Relaxed surfaces of BaSnAs2 (I4/mcm)

Miller indices refer to the conventional cell with roughly a = 8.0 Å, c = 7.1 Å. A slab's termination, or an adsorbate's site, needn't be the most stable one. Unless it was free, the lattice is the bulk crystal's, which may come from another functional.

A (110) slab (24 As, 12 Ba and 12 Sn atoms), relaxed in r2SCAN:
48
Lattice="7.1024 0 0 0 11.3733 0 0 0 32.86" pbc="T T F"
Ba 5.327 0 8.401
Ba 5.327 5.687 8.401
As 6.906 2.843 8.718
As 3.748 8.53 8.718
Sn 1.641 2.843 10.626
Sn 1.91 8.53 10.626
As 3.428 0.877 10.748
As 3.428 4.809 10.748
As 0.123 6.564 10.748
As 0.123 10.496 10.748
Sn 5.22 2.843 10.829
Sn 5.434 8.53 10.829
As 7.091 2.843 12.722
As 3.563 8.53 12.722
Ba 1.776 0 13.621
Ba 5.327 0 13.556
Ba 1.776 5.687 13.621
Ba 5.327 5.687 13.556
As 3.539 2.843 14.433
As 0.012 8.53 14.433
As 7.074 0.849 16.43
Sn 1.757 2.843 16.43
Sn 5.303 2.843 16.43
As 7.074 4.838 16.43
As 3.579 6.536 16.43
Sn 1.794 8.53 16.43
Sn 5.35 8.53 16.43
As 3.579 10.524 16.43
As 3.539 2.843 18.427
As 0.012 8.53 18.427
Ba 1.776 0 19.239
Ba 1.776 5.687 19.239
Ba 5.327 0 19.304
Ba 5.327 5.687 19.304
As 7.091 2.843 20.138
As 3.563 8.53 20.138
Sn 5.22 2.843 22.031
Sn 5.434 8.53 22.031
As 3.428 0.877 22.112
As 3.428 4.809 22.112
As 0.123 6.564 22.112
As 0.123 10.496 22.112
Sn 1.641 2.843 22.234
Sn 1.91 8.53 22.234
As 6.906 2.843 24.141
As 3.748 8.53 24.141
Ba 5.327 0 24.459
Ba 5.327 5.687 24.459

A (110) slab (12 As, 6 Ba and 6 Sn atoms), relaxed in r2SCAN with the first 8 atoms held:
24
Lattice="6.7044 0 0 -2.9424 6.0242 0 0 0 30.8639" pbc="T T F"
As -0.531 4.518 13.587
Ba 0.94 1.506 14.434
Ba 2.821 4.518 14.434
As 4.293 1.506 15.281
Sn 3.352 0 17.277
Sn -1.471 3.012 17.277
As 1.162 3.461 17.277
As -2.224 5.575 17.277
As 4.293 1.506 8.292
Ba 0.94 1.506 8.976
Ba 2.821 4.518 8.976
As -0.531 4.518 9.517
Sn 3.357 0.008 11.549
Sn 5.228 3.004 11.549
As 6.003 0.438 11.679
As 2.583 2.574 11.679
As 4.293 1.506 19.277
Ba 0.94 1.506 20.069
Ba 2.821 4.518 20.069
As -0.531 4.518 21.029
Sn 3.45 0.157 22.859
Sn 5.135 2.855 22.859
As 6.058 0.404 23.011
As 2.528 2.608 23.011

A (100) slab (12 As, 6 Ba and 6 Sn atoms), relaxed in r2SCAN:
24
Lattice="7.1024 0 0 0 8.0421 0 0 0 26.665" pbc="T T F"
As 3.551 2.538 7.879
As 0 5.504 7.879
Sn 1.776 4.021 9.173
Sn 5.327 4.021 9.173
Ba 1.776 0 9.459
Ba 5.327 0 9.459
As 0 2.609 10.632
As 3.551 5.434 10.632
As 3.551 1.429 11.946
As 0 6.613 11.946
Sn 1.776 0 13.332
Sn 5.327 0 13.332
Ba 1.776 4.021 13.332
Ba 5.327 4.021 13.332
As 0 1.429 14.719
As 3.551 6.613 14.719
As 3.551 2.609 16.033
As 0 5.434 16.033
Ba 1.776 0 17.206
Ba 5.327 0 17.206
Sn 1.776 4.021 17.492
Sn 5.327 4.021 17.492
As 0 2.538 18.785
As 3.551 5.504 18.785

A (211) slab (16 As, 8 Ba and 8 Sn atoms), relaxed in r2SCAN:
32
Lattice="6.7044 0 0 -1.0614 10.6768 0 0 0 27.0302" pbc="T T F"
Ba 3.15 7.177 8.022
As 0.593 1.093 8.09
Sn 3.099 1.66 8.339
As -0.381 7.283 8.591
As 4.133 3.904 8.681
As 2.995 10.112 9.296
Ba 0.875 4.358 9.527
Sn 0.345 9.673 9.479
Ba 5.738 1.792 11.099
Sn 5.327 7.074 11.109
As 2.68 6.732 11.296
As 2.385 2.201 11.845
As -0.536 9.426 11.995
As 6.014 4.901 12.476
Sn 3.364 4.536 12.679
Ba 2.8 9.895 12.714
Ba 0.962 7.319 14.317
Sn 1.46 2.001 14.352
As 5.514 1.636 14.554
As 4.298 7.788 15.036
As 2.439 4.336 15.185
As 1.082 10.482 15.735
Ba 5.79 4.745 15.931
Sn 5.14 10.14 15.921
Ba 3.948 2.179 17.503
Sn 3.417 7.541 17.552
As 0.767 7.102 17.734
As 0.69 2.634 18.349
As 4.143 9.931 18.439
Sn 1.724 4.877 18.691
As 4.23 5.445 18.941
Ba 0.612 10.037 19.008

A (112) slab (16 As, 8 Ba and 8 Sn atoms), relaxed in r2SCAN:
32
Lattice="6.7044 0 0 0 11.3733 0 0 0 27.8484" pbc="T T F"
As 2.535 2.843 8.704
Sn 4.792 8.53 8.731
Ba 2.636 5.874 9.31
Ba 2.636 11.186 9.31
As 6.197 6.512 9.588
As 6.197 10.548 9.588
As 4.234 2.843 10.51
Sn 0.492 2.843 10.604
Sn 0.442 8.53 11.059
As 3.07 8.53 11.41
As 1.243 0.85 12.304
As 1.243 4.837 12.304
Ba 4.591 0.022 12.452
Ba 4.591 5.665 12.452
As 6.409 8.53 13.577
Sn 2.238 2.843 13.746
Sn 2.343 8.53 14.103
As 4.877 2.843 14.272
Ba 6.695 5.708 15.396
Ba 6.695 11.352 15.396
As 3.339 6.537 15.545
As 3.339 10.523 15.545
As 1.512 2.843 16.438
Sn 4.139 2.843 16.789
Sn 4.09 8.53 17.245
As 0.348 8.53 17.339
As 5.089 0.826 18.26
As 5.089 4.861 18.26
Ba 1.945 0.187 18.538
Ba 1.945 5.5 18.538
Sn 6.494 2.843 19.118
As 2.046 8.53 19.145
